Relaxed structures: Cmcm FeAl6(100) on Ia-3 Y2O3(110)

3 cells of FeAl6(100) on 2 of Y2O3(110), with [011] along [001]; the film is strained by −0.3% and −4.4% in the plane and +1.5% along its normal. The learned potential PET-MAD placed the film on the substrate, for up to three pairs of terminations. DFT then relaxed up to 6 Å on each side of the interface, with the rest of the substrate held and the rest of the film rigid, and the same atoms of each slab alone.

The interface (144 Al, 24 Fe, 120 O and 80 Y atoms), relaxed in r2SCAN+rVV10:
368
Lattice="6.1113 8.6428 0 -12.2227 8.6428 0 0 0 46.08" pbc="T T F"
Y 1.737 5.123 6.65
O -3.744 8.007 6.616
O 5.423 8.007 6.616
O -7.068 9.467 6.603
O 2.099 9.467 6.603
Y -1.319 13.765 6.65
O -5.24 5.138 6.69
O -8.296 13.781 6.69
O -0.431 5.522 6.812
O -3.487 14.165 6.812
O 2.05 3.072 6.936
Y -1.753 7.263 6.864
Y -7.842 11.571 6.851
Y 1.325 11.571 6.851
O -1.006 11.714 6.936
Y -4.809 15.906 6.864
O -2.675 3.271 6.998
Y -4.915 9.826 7.024
Y 4.252 9.826 7.024
O -5.731 11.913 6.998
Y -4.772 6.605 8.228
Y 4.395 6.605 8.228
O -9.924 8.548 8.228
O -0.757 8.548 8.228
O -7.128 6.404 8.359
O 2.039 6.404 8.359
O -0.489 2.272 8.513
Y -1.496 4.283 8.479
Y -7.665 8.625 8.546
Y 1.502 8.625 8.546
O -3.545 10.914 8.513
Y -4.552 12.926 8.479
O -2.563 6.33 8.635
O -5.618 14.972 8.635
Y -10.536 10.656 8.831
Y -1.369 10.656 8.831
O -5.429 8.737 8.882
O 3.738 8.737 8.882
O -8.204 10.816 8.874
O 0.963 10.816 8.874
Y -1.328 7.403 10.245
Y -4.384 16.046 10.245
O -2.573 3.25 10.293
O -5.1 5.609 10.272
O -5.628 11.893 10.293
O -8.156 14.252 10.272
O -0.473 5.261 10.376
O -3.529 13.904 10.376
Y -1.347 1.367 10.456
O 2.052 3.471 10.542
Y -7.439 5.679 10.475
Y 1.728 5.679 10.475
Y -4.403 10.01 10.456
O -1.004 12.114 10.542
O -8.332 7.836 10.617
O 0.835 7.836 10.617
O -11.372 9.431 10.631
O -2.205 9.431 10.631
Y -4.769 3.394 10.696
Y -7.825 12.037 10.696
O -5.25 8.638 12.005
O 3.917 8.638 12.005
Y -1.726 4.462 12.081
O -2.329 6.713 12.087
Y -4.782 13.105 12.081
O -5.385 15.356 12.087
O -8.44 10.482 12.243
O 0.727 10.482 12.243
Y 1.528 2.161 12.325
Y -4.583 6.482 12.325
Y 4.583 6.482 12.325
Y -1.528 10.803 12.325
O -0.727 2.482 12.406
O -3.782 11.125 12.406
O -3.917 4.326 12.644
O -6.838 6.251 12.562
O 2.329 6.251 12.562
Y -7.441 8.502 12.568
Y 1.726 8.502 12.568
O -6.973 12.969 12.644
Y -1.329 0.94 13.953
O 2.194 3.515 14.032
O -0.862 5.123 14.04
Y -4.385 9.583 13.953
O -0.862 12.158 14.032
O -3.917 13.766 14.04
O -11.228 9.496 14.113
O -2.061 9.496 14.113
Y -1.726 7.282 14.196
Y -7.838 11.603 14.196
Y 1.329 11.603 14.196
Y -4.782 15.924 14.196
O -8.694 7.704 14.278
O 0.473 7.704 14.278
Y -7.838 5.542 14.439
Y 1.329 5.542 14.439
O -4.05 7.377 14.351
O 5.117 7.377 14.351
O -6.584 9.722 14.36
O 2.583 9.722 14.36
O -3.782 4.231 15.748
O -6.838 12.874 15.748
O -0.994 2.119 15.829
Y 1.329 2.301 15.824
O -4.05 10.761 15.829
Y -1.726 10.944 15.824
O -6.584 6.624 15.986
O 2.583 6.624 15.986
Y -1.528 4.321 16.067
Y -7.639 8.643 16.067
Y 1.528 8.643 16.067
O -8.694 10.661 16.148
O 0.473 10.661 16.148
Y -4.583 12.964 16.067
Y -4.385 6.342 16.31
O -2.061 6.524 16.305
Y -7.441 14.984 16.31
O -5.117 15.167 16.305
O 0.727 4.412 16.386
O -2.329 13.055 16.386
Y -4.385 3.101 17.695
Y -7.441 11.743 17.695
O -8.694 7.563 17.774
O 0.473 7.563 17.774
O -11.228 9.908 17.783
O -2.061 9.908 17.783
Y -1.329 1.361 17.938
Y -7.441 5.683 17.938
Y 1.726 5.683 17.938
O -6.584 9.582 17.856
O 2.583 9.582 17.856
Y -4.385 10.004 17.938
O -4.05 7.79 18.021
O 5.117 7.79 18.021
O -2.194 3.52 18.094
O -5.25 5.128 18.102
O -5.25 12.163 18.094
O -8.306 13.77 18.102
Y -10.893 7.703 18.181
Y -1.726 7.703 18.181
O 0.862 4.367 19.517
Y 1.283 8.781 19.529
O -2.226 12.92 19.48
Y -7.811 8.802 19.638
O 0.693 11.033 19.556
O -8.39 11.082 19.644
O -5.373 14.765 19.705
O -2.333 6.189 19.775
Y -4.596 6.508 19.795
O -6.83 6.811 19.845
Y -10.647 10.812 19.774
Y -1.559 10.772 19.842
Y -7.622 15.1 19.793
O 2.318 6.821 19.917
O -0.686 1.989 19.993
Y -1.319 4.228 20.032
O -10.006 8.667 20.043
O -0.895 8.609 20.118
O -3.823 10.534 20.129
Y -4.412 12.774 20.099
O 5.287 7.857 21.421
O 2.191 9.481 21.427
Y -1.353 13.891 21.415
O -5.134 5.152 21.52
Y 1.726 5.277 21.463
O -3.959 7.844 21.606
Y 1.343 11.639 21.641
O -8.205 13.839 21.594
O -2.562 3.414 21.732
O -6.998 9.537 21.676
Y 4.355 9.853 21.743
Y -4.719 15.893 21.655
O 1.983 3.096 21.82
Y -1.762 7.318 21.785
Y -7.856 11.63 21.831
O -3.518 13.955 21.838
O -0.954 11.657 21.875
O -0.495 5.413 21.955
O -5.604 12.01 21.955
Y -4.807 9.894 22.134
O -7.134 6.76 22.885
O -9.887 8.758 22.894
O -0.626 8.739 22.984
Y -4.995 6.638 23.186
Y 4.536 6.67 23.236
O -5.649 14.841 23.34
O 2.135 6.421 23.44
Y 1.551 8.62 23.359
O -0.697 2.175 23.457
Y -1.556 4.29 23.529
O 3.802 8.755 23.632
Y -10.695 10.554 23.598
Y -4.515 13.095 23.625
O -2.787 6.141 23.75
Y -7.813 8.616 23.692
Y -1.152 10.657 23.805
O -3.463 10.901 23.798
O 1.252 10.879 23.817
O -8.49 10.936 23.932
O -5.485 8.724 23.968
Al -1.39 1.035 24.879
Al 1.966 6.05 25.204
Al 1.907 10.945 25.541
Al -3.055 6.266 25.568
Al -5.107 8.451 25.712
Al -3.613 10.831 25.664
Al -8.703 11.303 25.691
Al -1.827 13.248 25.71
Al -11.401 8.519 25.829
Al -3.464 15.31 25.751
Al -7.898 13.758 25.906
Al -5.555 5.734 26.179
Al 0.823 8.349 26.153
Al -1.866 2.999 26.529
Al -0.041 5.054 26.482
Al -5.927 12.018 26.606
Al 0.754 2.457 26.773
Al 4.705 7.711 26.863
Al -1.245 9.938 26.874
Al -5.702 14.576 26.928
Fe 2.28 4.38 26.954
Al -7.399 7.331 26.992
Fe 2.838 9.03 27.036
Al -7.167 9.825 27.008
Fe -3.832 4.386 27.089
Al -1.333 7.349 27.125
Fe -3.264 8.805 27.108
Fe -9.342 8.855 27.094
Al 0.156 12.03 27.082
Fe -3.859 13.112 27.055
Al 2.379 6.673 27.966
Al -3.767 6.631 28.167
Al -9.389 10.97 28.306
Al -3.533 10.977 28.278
Al 2.524 10.991 28.345
Al -3.591 15.34 28.346
Al -11.427 8.879 28.431
Al -7.938 13.228 28.429
Al -1.865 13.203 28.421
Al -1.828 4.707 28.463
Al -5.259 8.84 28.469
Al 0.841 8.912 28.569
Al 1.203 4.393 29.16
Al -0.621 2.351 29.305
Al 3.84 8.784 29.282
Al -4.897 13.116 29.28
Al -4.85 4.481 29.366
Al -6.541 6.652 29.42
Al -2.241 8.73 29.351
Al -8.294 8.775 29.357
Al -6.629 11.001 29.388
Al -0.605 10.976 29.431
Al -6.545 15.346 29.426
Al -0.33 6.646 29.451
Al 3.42 5.842 30.668
Al -2.647 5.873 30.727
Al -10.575 10.212 30.701
Al -4.434 10.152 30.73
Al -2.707 11.922 30.748
Al -2.687 14.483 30.748
Fe -0.288 0.225 30.752
Al -2.683 3.297 30.757
Fe -0.7 4.539 30.752
Al -10.519 7.642 30.769
Al -4.416 7.58 30.757
Al 1.733 7.631 30.761
Fe -6.375 8.845 30.831
Fe -0.273 8.855 30.818
Al 1.667 10.195 30.781
Al -8.796 11.925 30.762
Fe -6.831 13.192 30.754
Fe -0.725 13.183 30.763
Al -0.498 2.39 32.071
Al -4.818 4.551 32.127
Al 1.293 4.551 32.127
Al -6.612 6.713 32.073
Al -0.501 6.713 32.073
Al -8.402 8.874 32.125
Al -2.291 8.874 32.125
Al 3.821 8.874 32.125
Al -6.609 11.033 32.071
Al -0.498 11.033 32.071
Al -4.818 13.194 32.127
Al -6.612 15.355 32.073
Al -1.764 4.552 33.12
Al -11.454 8.875 33.12
Al -5.342 8.875 33.12
Al 0.769 8.875 33.12
Al -7.875 13.195 33.12
Al -1.764 13.195 33.12
Al -3.554 6.712 33.174
Al 2.558 6.712 33.174
Al -9.666 11.033 33.177
Al -3.555 11.033 33.177
Al 2.557 11.033 33.177
Al -3.554 15.354 33.174
Al -1.371 1.513 34.492
Al 0.377 3.276 34.493
Fe -3.769 4.556 34.493
Fe 2.343 4.556 34.493
Al -5.726 5.837 34.489
Al 0.385 5.837 34.489
Al -7.491 7.589 34.492
Al -1.38 7.589 34.492
Al 4.732 7.589 34.492
Fe -9.451 8.868 34.493
Fe -3.339 8.868 34.493
Fe 2.772 8.868 34.493
Al -7.483 10.156 34.492
Al -1.371 10.156 34.492
Al -5.735 11.919 34.493
Al 0.377 11.919 34.493
Fe -3.769 13.198 34.493
Al -5.726 14.48 34.489
Al -3.556 6.715 35.833
Al 2.555 6.715 35.833
Al -9.663 11.035 35.829
Al -3.552 11.035 35.829
Al 2.56 11.035 35.829
Al -3.556 15.357 35.833
Al -1.812 4.555 35.905
Al -11.412 8.875 35.903
Al -5.301 8.875 35.903
Al 0.81 8.875 35.903
Al -7.923 13.198 35.905
Al -1.812 13.198 35.905
Al -4.835 4.552 36.8
Al 1.276 4.552 36.8
Al -8.384 8.876 36.803
Al -2.273 8.876 36.803
Al 3.838 8.876 36.803
Al -4.835 13.195 36.8
Al -0.502 2.39 36.913
Al -6.609 6.714 36.912
Al -0.497 6.714 36.912
Al -6.613 11.033 36.913
Al -0.502 11.033 36.913
Al -6.609 15.357 36.912
Fe -0.246 0.231 38.109
Fe -0.754 4.556 38.103
Fe -6.357 8.874 38.109
Fe -0.246 8.874 38.109
Fe -6.865 13.199 38.103
Fe -0.754 13.199 38.103
Al -10.506 10.132 38.446
Al -4.395 10.132 38.446
Al 1.716 10.132 38.446
Al -2.715 3.3 38.461
Al -2.719 5.803 38.453
Al 3.392 5.803 38.453
Al -10.498 7.629 38.461
Al -4.387 7.629 38.461
Al 1.724 7.629 38.461
Al -8.826 11.943 38.461
Al -2.715 11.943 38.461
Al -2.719 14.446 38.453
Al -4.894 4.544 39.447
Al 1.217 4.544 39.447
Al -8.326 8.893 39.447
Al -2.215 8.893 39.447
Al 3.897 8.893 39.447
Al -4.894 13.186 39.447
Al -0.497 2.393 39.49
Al -6.61 6.714 39.483
Al -0.499 6.714 39.483
Al -6.609 11.036 39.49
Al -0.497 11.036 39.49
Al -6.61 15.357 39.483

The strained slab of Cmcm FeAl6(100) alone (144 Al and 24 Fe atoms), relaxed in r2SCAN+rVV10:
168
Lattice="6.1113 8.6428 0 -12.2227 8.6428 0 0 0 26.88" pbc="T T F"
Al -3.382 2.688 6.578
Al -1.924 5.039 6.556
Al -9.9 7.011 6.581
Al -3.794 7.011 6.578
Al 2.327 7.007 6.58
Al -11.362 9.357 6.555
Al -5.25 9.363 6.555
Al 0.861 9.353 6.553
Al -9.495 11.329 6.578
Al -3.373 11.331 6.579
Al -8.032 13.672 6.554
Al -1.922 13.681 6.555
Al 0.272 3.595 7.033
Al -7.443 7.92 7.027
Al -1.338 7.917 7.005
Al 4.78 7.916 7.028
Al -5.832 12.233 7.013
Al 0.271 12.233 7.024
Al -1.286 1.717 7.847
Al -5.888 6.032 7.842
Al 0.224 6.041 7.84
Al -7.397 10.365 7.848
Al -5.887 14.673 7.84
Fe -3.893 4.755 7.889
Fe 2.219 4.756 7.889
Fe -9.389 9.077 7.885
Fe -3.278 9.076 7.885
Fe 2.833 9.075 7.884
Al -1.283 10.354 7.851
Fe -3.892 13.398 7.888
Al -9.449 6.861 9.077
Al -3.335 6.861 9.074
Al 2.773 6.861 9.078
Al -9.949 11.183 9.075
Al -3.841 11.182 9.072
Al 2.273 11.183 9.074
Al -1.811 4.528 9.172
Al -11.472 8.855 9.172
Al -5.362 8.854 9.171
Al 0.751 8.854 9.173
Al -7.922 13.171 9.173
Al -1.811 13.169 9.172
Al -4.92 4.789 10.11
Al 1.189 4.789 10.108
Al -8.362 9.116 10.107
Al -2.252 9.115 10.109
Al 3.861 9.115 10.107
Al -4.92 13.43 10.109
Al -0.361 2.521 10.223
Al -6.812 6.842 10.223
Al -0.7 6.842 10.223
Al -6.473 11.163 10.224
Al -0.36 11.164 10.224
Al -6.811 15.485 10.222
Al -2.684 3.277 11.488
Al -2.743 5.834 11.549
Al 3.368 5.834 11.55
Al -10.604 7.595 11.486
Al -4.493 7.594 11.485
Al 1.619 7.595 11.487
Al -10.536 10.153 11.55
Al -4.425 10.153 11.55
Al 1.687 10.153 11.55
Al -8.796 11.92 11.488
Al -2.684 11.919 11.487
Al -2.743 14.476 11.55
Fe -0.309 0.296 11.584
Fe -0.751 4.616 11.586
Fe -6.42 8.939 11.584
Fe -0.309 8.939 11.584
Fe -6.863 13.259 11.585
Fe -0.751 13.259 11.586
Al -0.529 2.43 12.864
Al -4.849 4.591 12.92
Al 1.262 4.591 12.92
Al -6.643 6.753 12.865
Al -0.532 6.753 12.865
Al -8.433 8.914 12.917
Al -2.322 8.914 12.917
Al 3.789 8.914 12.917
Al -6.64 11.073 12.864
Al -0.529 11.073 12.864
Al -4.849 13.234 12.92
Al -6.643 15.396 12.865
Al -1.795 4.592 13.913
Al -11.485 8.915 13.913
Al -5.374 8.915 13.913
Al 0.738 8.915 13.913
Al -7.907 13.235 13.913
Al -1.795 13.235 13.913
Al -3.585 6.752 13.966
Al 2.526 6.752 13.966
Al -9.697 11.072 13.97
Al -3.586 11.072 13.97
Al 2.525 11.072 13.97
Al -3.585 15.394 13.966
Al -1.403 1.553 15.285
Al 0.345 3.316 15.286
Fe -3.8 4.596 15.285
Fe 2.311 4.596 15.285
Al -5.757 5.877 15.282
Al 0.354 5.877 15.282
Al -7.522 7.629 15.285
Al -1.411 7.629 15.285
Al 4.7 7.629 15.285
Fe -9.482 8.908 15.286
Fe -3.371 8.908 15.286
Fe 2.74 8.908 15.286
Al -7.514 10.196 15.285
Al -1.403 10.196 15.285
Al -5.766 11.959 15.286
Al 0.345 11.959 15.286
Fe -3.8 13.238 15.285
Al -5.757 14.52 15.282
Al -3.588 6.755 16.625
Al 2.524 6.755 16.625
Al -9.694 11.075 16.621
Al -3.583 11.075 16.621
Al 2.528 11.075 16.621
Al -3.588 15.398 16.625
Al -1.843 4.595 16.697
Al -11.444 8.915 16.695
Al -5.332 8.915 16.695
Al 0.779 8.915 16.695
Al -7.955 13.238 16.697
Al -1.843 13.238 16.697
Al -4.867 4.592 17.593
Al 1.244 4.592 17.593
Al -8.416 8.915 17.595
Al -2.304 8.915 17.595
Al 3.807 8.915 17.595
Al -4.867 13.235 17.593
Al -0.533 2.43 17.706
Al -6.64 6.754 17.705
Al -0.529 6.754 17.705
Al -6.645 11.073 17.706
Al -0.533 11.073 17.706
Al -6.64 15.397 17.705
Fe -0.277 0.271 18.902
Fe -0.785 4.596 18.895
Fe -6.388 8.914 18.902
Fe -0.277 8.914 18.902
Fe -6.896 13.239 18.895
Fe -0.785 13.239 18.895
Al -2.751 5.843 19.246
Al 3.361 5.843 19.246
Al -10.538 10.172 19.238
Al -4.426 10.172 19.238
Al 1.685 10.172 19.238
Al -2.751 14.486 19.246
Al -2.746 3.34 19.254
Al -10.53 7.669 19.254
Al -4.418 7.669 19.254
Al 1.693 7.669 19.254
Al -8.858 11.983 19.254
Al -2.746 11.983 19.254
Al -4.925 4.584 20.24
Al 1.186 4.584 20.24
Al -8.357 8.933 20.239
Al -2.246 8.933 20.239
Al 3.865 8.933 20.239
Al -4.925 13.226 20.24
Al -0.529 2.433 20.283
Al -6.642 6.754 20.276
Al -0.53 6.754 20.276
Al -6.64 11.076 20.283
Al -0.529 11.076 20.283
Al -6.642 15.397 20.276

The interface (144 Al, 24 Fe, 120 O and 80 Y atoms), relaxed in r2SCAN+rVV10:
368
Lattice="6.1113 8.6428 0 -12.2227 8.6428 0 0 0 46.08" pbc="T T F"
O 0.858 4.26 6.622
O -2.197 12.902 6.622
O -8.394 10.981 6.685
O 0.773 10.981 6.685
O -2.515 5.924 6.841
Y -7.908 8.86 6.811
Y 1.259 8.86 6.811
O -5.571 14.566 6.841
O -6.718 6.985 6.883
O 2.449 6.985 6.883
Y 1.542 2.227 6.99
Y -4.557 6.529 7.018
Y 4.61 6.529 7.018
Y -1.514 10.87 6.99
O -0.659 1.963 7.193
Y -1.24 4.171 7.165
O -9.955 8.663 7.23
O -0.788 8.663 7.23
O -3.715 10.606 7.193
Y -4.295 12.814 7.165
Y -7.443 5.346 8.332
Y 1.724 5.346 8.332
O -5.128 5.229 8.609
Y -1.715 7.266 8.642
O -3.915 7.834 8.566
O 5.252 7.834 8.566
O -6.97 9.462 8.631
O 2.197 9.462 8.631
O -8.183 13.872 8.609
Y -4.771 15.909 8.642
Y -7.813 11.641 8.721
Y 1.353 11.641 8.721
O 2.087 3.109 8.908
O -2.564 3.384 8.863
O -0.466 5.402 8.865
O -0.969 11.751 8.908
O -5.62 12.027 8.863
O -3.521 14.044 8.865
Y -1.69 1.26 8.969
Y -4.746 9.903 8.969
O -9.899 8.544 10.278
O -0.732 8.544 10.278
O -7.11 6.441 10.353
O 2.057 6.441 10.353
Y -4.788 6.633 10.399
Y 4.379 6.633 10.399
O -0.462 2.312 10.545
O -3.517 10.955 10.545
Y -1.515 4.332 10.617
Y -7.643 8.645 10.631
Y 1.524 8.645 10.631
Y -4.57 12.975 10.617
O -2.58 6.342 10.679
O -5.636 14.985 10.679
Y -10.487 10.668 10.848
Y -1.32 10.668 10.848
O -8.169 10.855 10.849
O 0.998 10.855 10.849
O -5.371 8.72 10.941
O 3.796 8.72 10.941
Y -10.496 7.422 12.238
Y -1.329 7.422 12.238
O -2.583 3.242 12.317
O -5.117 5.587 12.326
O -5.638 11.884 12.317
O -8.173 14.229 12.326
O -0.473 5.26 12.399
O -3.529 13.903 12.399
Y -1.329 1.361 12.481
Y -7.441 5.683 12.481
Y 1.726 5.683 12.481
Y -4.385 10.004 12.481
O 2.061 3.468 12.564
O -8.306 7.841 12.637
O 0.861 7.841 12.637
O -11.361 9.449 12.645
O -2.194 9.449 12.645
O -0.994 12.111 12.564
Y -4.782 3.381 12.725
Y -7.838 12.024 12.725
O -5.25 8.638 14.033
O 3.917 8.638 14.033
Y -1.726 4.462 14.109
O -2.329 6.713 14.115
Y -4.782 13.105 14.109
O -5.385 15.356 14.115
O -8.44 10.482 14.271
O 0.727 10.482 14.271
Y 1.528 2.161 14.353
O -0.727 2.482 14.434
Y -4.583 6.482 14.353
Y 4.583 6.482 14.353
Y -1.528 10.803 14.353
O -3.782 11.125 14.434
O -6.838 6.251 14.591
O 2.329 6.251 14.591
Y -7.441 8.502 14.596
Y 1.726 8.502 14.596
O -3.917 4.326 14.672
O -6.973 12.969 14.672
Y -1.329 0.94 15.981
Y -4.385 9.583 15.981
O 2.194 3.515 16.06
O -0.862 5.123 16.068
O -11.228 9.496 16.141
O -2.061 9.496 16.141
O -0.862 12.158 16.06
O -3.917 13.766 16.068
Y -1.726 7.282 16.224
Y -7.838 11.603 16.224
Y 1.329 11.603 16.224
Y -4.782 15.924 16.224
O -8.694 7.704 16.306
O 0.473 7.704 16.306
O -4.05 7.377 16.379
O 5.117 7.377 16.379
O -6.584 9.722 16.388
O 2.583 9.722 16.388
Y -7.838 5.542 16.467
Y 1.329 5.542 16.467
O -3.782 4.231 17.776
O -6.838 12.874 17.776
O -0.994 2.119 17.857
Y 1.329 2.301 17.852
O -4.05 10.761 17.857
Y -1.726 10.944 17.852
O -6.584 6.624 18.014
O 2.583 6.624 18.014
Y -1.528 4.321 18.095
Y -7.639 8.643 18.095
Y 1.528 8.643 18.095
Y -4.583 12.964 18.095
O -8.694 10.661 18.176
O 0.473 10.661 18.176
Y -4.385 6.342 18.338
O -2.061 6.524 18.333
Y -7.441 14.984 18.338
O -5.117 15.167 18.333
O 0.727 4.412 18.414
O -2.329 13.055 18.414
Y -7.414 11.751 19.719
O -8.748 7.553 19.762
O -11.256 9.86 19.788
O -2.025 9.964 19.847
Y 1.71 11.731 19.752
Y -7.446 5.651 19.906
O 0.526 7.579 19.858
O -6.571 9.589 19.864
Y -1.358 1.365 19.959
Y 1.752 5.718 20.001
O -4.048 7.807 19.97
O 2.555 9.583 19.965
Y -4.346 10.017 19.978
O -2.19 3.528 20.124
O -5.273 5.092 20.088
O 5.069 7.772 20.111
O -5.244 12.206 20.089
Y -1.699 7.765 20.171
O -8.293 13.786 20.195
Y -4.84 16.317 20.218
Y -7.878 8.735 21.481
O -8.475 10.946 21.497
O -2.221 13.012 21.526
O 0.979 4.325 21.586
O -2.328 6.154 21.619
O -6.832 6.843 21.717
O 0.745 11.102 21.729
Y -4.616 6.499 21.766
Y 1.368 8.825 21.781
Y -10.675 10.785 21.776
O -5.483 14.897 21.87
O -0.693 2.057 22.006
Y -1.238 4.323 22.013
Y 4.537 6.469 21.971
O -3.723 10.619 22.027
Y -1.545 10.805 22.021
O 2.343 6.799 22.06
O -0.811 8.632 22.124
Y -4.459 12.814 22.085
O -10.06 8.631 22.158
O -3.856 7.983 23.043
Y -7.615 5.527 23.283
O -5.782 11.662 23.257
Y 1.819 5.135 23.557
Y -1.876 7.311 23.55
O -7.152 9.068 23.627
Y -7.784 11.283 23.577
O 5.031 8 23.734
Y -4.881 16.07 23.722
O -2.506 3.772 23.797
O -5.375 5.564 23.774
O -0.322 5.664 23.775
Y -4.827 9.711 23.777
O 2.359 9.865 23.751
Y 1.308 11.953 23.754
O -8.149 13.539 23.764
O -3.679 14.179 23.777
Y -1.579 1.587 23.908
O -10.129 11.401 23.874
O -0.989 12.076 23.902
Al -7.674 8.602 25.366
Al -5.804 6.252 25.49
Al -1.696 9.304 25.549
Al -2.174 4.028 25.623
Al -0.132 5.92 25.642
Al 4.485 7.907 25.558
Al -9.838 10.711 25.587
Al -7.899 13.261 25.604
Al -3.683 13.768 25.58
Al 2.365 9.825 25.692
Al -1.355 12.435 25.675
Al -3.476 11.039 26.069
Al -5.949 14.805 26.248
Al 2.037 7.244 26.323
Al -3.833 7.688 26.48
Al 0.391 0.655 26.725
Al 0.216 3.244 26.652
Fe -7.944 6.344 26.653
Al -9.967 7.539 26.793
Fe -7.672 10.777 26.83
Al -5.663 12.171 26.791
Fe -1.656 1.859 26.862
Al -5.603 9.538 26.879
Al 0.715 11.611 26.88
Al 2.132 4.826 27.032
Al -4.044 5.141 27.047
Fe -1.991 6.264 27.04
Al 0.354 9.09 27.126
Fe 4.07 6.274 27.214
Fe -1.475 10.726 27.366
Al -7.857 8.55 28.088
Al -1.945 8.496 28.238
Al 4.109 8.456 28.209
Al -1.784 12.913 28.222
Al -1.736 4.154 28.266
Al -6.123 6.38 28.308
Al 0.039 6.42 28.342
Al -9.656 10.741 28.299
Al -7.794 12.808 28.294
Al 2.592 10.67 28.433
Al -3.554 10.737 28.551
Al -6.179 15.084 28.626
Al -0.487 1.893 29.198
Al -3.058 14.995 29.232
Al 2.982 6.235 29.341
Al -3.079 6.329 29.316
Al -10.846 8.539 29.338
Al -4.771 8.491 29.339
Al -6.561 10.679 29.269
Al 1.115 4.114 29.393
Al -4.877 4.193 29.408
Al 1.43 8.468 29.45
Al -0.393 10.612 29.413
Al -4.842 12.893 29.377
Al -6.999 7.686 30.638
Al -2.634 3.354 30.698
Al -0.936 5.147 30.729
Al -7.024 5.15 30.697
Al -0.87 7.7 30.679
Al 5.234 7.721 30.747
Al -2.648 9.415 30.749
Al -8.728 9.461 30.678
Al 3.5 9.46 30.746
Fe -10.732 10.662 30.713
Al -8.791 12.002 30.683
Al -2.633 12.003 30.722
Fe -5.039 6.406 30.768
Fe 1.055 6.352 30.756
Fe -4.61 10.708 30.771
Fe 1.525 10.713 30.826
Al -7.021 13.752 30.787
Fe -5.037 15.034 30.765
Al -0.505 2.071 32.108
Al -4.824 4.231 32.054
Al 1.288 4.231 32.054
Al -3.033 6.391 32.11
Al 3.079 6.391 32.11
Al -10.938 8.553 32.056
Al -4.826 8.553 32.056
Al 1.285 8.553 32.056
Al -6.616 10.714 32.108
Al -0.505 10.714 32.108
Al -4.824 12.873 32.054
Al -3.033 15.034 32.11
Al -6.09 6.392 33.103
Al 0.022 6.392 33.103
Al -9.668 10.715 33.103
Al -3.557 10.715 33.103
Al 2.555 10.715 33.103
Al -6.09 15.035 33.103
Al -1.769 4.23 33.16
Al -7.879 8.552 33.157
Al -1.768 8.552 33.157
Al 4.343 8.552 33.157
Al -7.88 12.873 33.16
Al -1.769 12.873 33.16
Al 0.406 0.786 34.475
Fe -1.554 2.066 34.476
Al 0.414 3.353 34.475
Al -3.949 5.116 34.476
Al 2.162 5.116 34.476
Fe -8.094 6.396 34.476
Fe -1.983 6.396 34.476
Fe 4.128 6.396 34.476
Al -10.052 7.678 34.472
Al -3.94 7.678 34.472
Al 2.171 7.678 34.472
Al -5.705 9.429 34.475
Al 0.406 9.429 34.475
Fe -7.665 10.708 34.476
Fe -1.554 10.708 34.476
Al -5.697 11.996 34.475
Al 0.414 11.996 34.475
Al -3.949 13.759 34.476
Al -1.766 4.232 35.812
Al -7.882 8.555 35.816
Al -1.771 8.555 35.816
Al 4.341 8.555 35.816
Al -7.878 12.875 35.812
Al -1.766 12.875 35.812
Al -6.138 6.395 35.888
Al -0.026 6.395 35.888
Al -9.627 10.715 35.886
Al -3.515 10.715 35.886
Al 2.596 10.715 35.886
Al -6.138 15.038 35.888
Al -0.487 2.073 36.786
Al -3.05 6.392 36.783
Al 3.061 6.392 36.783
Al -6.599 10.716 36.786
Al -0.487 10.716 36.786
Al -3.05 15.035 36.783
Al -4.828 4.231 36.896
Al 1.284 4.231 36.896
Al -10.934 8.554 36.895
Al -4.823 8.554 36.895
Al 1.288 8.554 36.895
Al -4.828 12.873 36.896
Fe -5.079 6.396 38.086
Fe 1.032 6.396 38.086
Fe -10.683 10.714 38.092
Fe -4.572 10.714 38.092
Fe 1.54 10.714 38.092
Fe -5.08 15.039 38.086
Al -2.609 3.329 38.428
Al -7.041 5.14 38.444
Al -0.929 5.14 38.444
Al -7.045 7.643 38.436
Al -0.934 7.643 38.436
Al 5.178 7.643 38.436
Al -8.713 9.469 38.444
Al -2.601 9.469 38.444
Al 3.51 9.469 38.444
Al -8.721 11.972 38.428
Al -2.609 11.972 38.428
Al -7.041 13.783 38.444
Al -0.429 2.09 39.43
Al -3.108 6.384 39.43
Al 3.003 6.384 39.43
Al -6.54 10.733 39.43
Al -0.429 10.733 39.43
Al -3.108 15.026 39.43
Al -4.823 4.233 39.473
Al 1.288 4.233 39.473
Al -10.936 8.554 39.466
Al -4.825 8.554 39.466
Al 1.287 8.554 39.466
Al -4.823 12.876 39.473
